Relaxed structures: Si0.125Ge0.875/Si0.875Sn0.125 on Si(001)

Each layer is strained to the substrate's lattice, and an alloy is one quasirandom cell.

A superlattice of the two layers (Ge41Si50Sn5), relaxed in r2SCAN:
96
Lattice="7.682 0 0 0 7.682 0 0 0 34.2755" pbc="T T T"
Ge 7.672 3.83 0.636
Si 0.011 0.015 0.676
Ge 3.848 3.969 0.723
Ge 3.823 7.565 0.766
Ge 1.9 3.858 2.129
Ge 5.78 3.864 2.146
Si 1.876 7.671 2.115
Ge 5.805 7.665 2.137
Ge 1.947 1.893 3.552
Ge 5.728 1.922 3.584
Ge 1.874 5.795 3.572
Ge 5.802 5.766 3.617
Ge 0.003 1.919 5.008
Si 3.831 1.915 5.011
Ge 3.829 5.769 5.005
Ge 0.008 5.766 5.093
Ge 3.833 3.816 6.447
Ge 0.001 0.026 6.505
Ge 3.837 0.027 6.45
Ge 0.004 3.817 6.501
Ge 1.933 0.014 7.938
Ge 5.746 0.014 7.935
Ge 1.929 3.826 7.943
Ge 5.751 3.827 7.941
Ge 1.947 1.917 9.417
Ge 5.735 1.913 9.423
Ge 1.921 5.764 9.382
Ge 5.762 5.768 9.388
Si 3.836 1.914 10.837
Ge 3.837 5.762 10.841
Ge 0.006 1.89 10.862
Ge 0.005 5.791 10.864
Si 0.029 0.005 12.309
Ge 3.81 0.031 12.275
Ge 0.002 3.834 12.296
Ge 3.84 3.803 12.259
Si 1.907 0.011 13.709
Ge 5.776 0.013 13.692
Ge 1.934 3.822 13.74
Ge 5.749 3.819 13.733
Ge 1.938 5.793 15.133
Ge 5.743 5.771 15.136
Ge 1.94 1.88 15.19
Ge 5.744 1.901 15.202
Si 3.844 1.897 16.63
Ge 3.848 5.774 16.628
Ge 7.676 5.767 16.561
Ge 0 1.903 16.653
Si 3.852 0.018 18.043
Si 3.858 3.812 17.994
Si 7.671 3.878 17.986
Si 7.679 7.632 18.023
Si 1.912 3.866 19.309
Si 5.777 3.851 19.386
Si 1.911 7.643 19.379
Si 5.781 7.656 19.409
Si 1.804 1.946 20.612
Si 5.885 1.918 20.724
Si 1.945 5.717 20.758
Si 5.747 5.748 20.812
Si 0.062 1.942 22.141
Sn 3.79 1.938 22.144
Si 0.032 5.729 22.121
Si 3.818 5.717 22.204
Si 0.146 7.661 23.436
Si 0.039 3.855 23.553
Si 3.687 7.571 23.596
Si 3.826 3.921 23.712
Sn 5.803 0.063 24.925
Si 5.817 3.798 24.937
Si 1.885 3.878 25.045
Si 1.865 7.633 25.035
Si 1.811 1.918 26.343
Si 5.894 2.05 26.441
Si 1.893 5.755 26.494
Sn 5.756 5.661 26.62
Si 0.038 1.955 27.884
Sn 3.825 1.951 27.891
Si 3.679 5.744 28.038
Si 0.141 5.752 28.008
Si 0.027 0.014 29.279
Si 0.056 3.848 29.331
Si 3.812 7.606 29.423
Si 3.787 3.928 29.485
Si 1.872 0 30.742
Si 5.811 3.888 30.712
Si 5.805 7.645 30.682
Si 1.867 3.854 30.812
Si 5.88 1.912 31.993
Si 1.798 1.906 32.082
Si 5.799 5.781 32.143
Si 1.88 5.787 32.164
Sn 3.862 1.912 33.505
Si 7.659 1.886 33.513
Si 3.842 5.783 33.488
Si 7.678 5.802 33.564
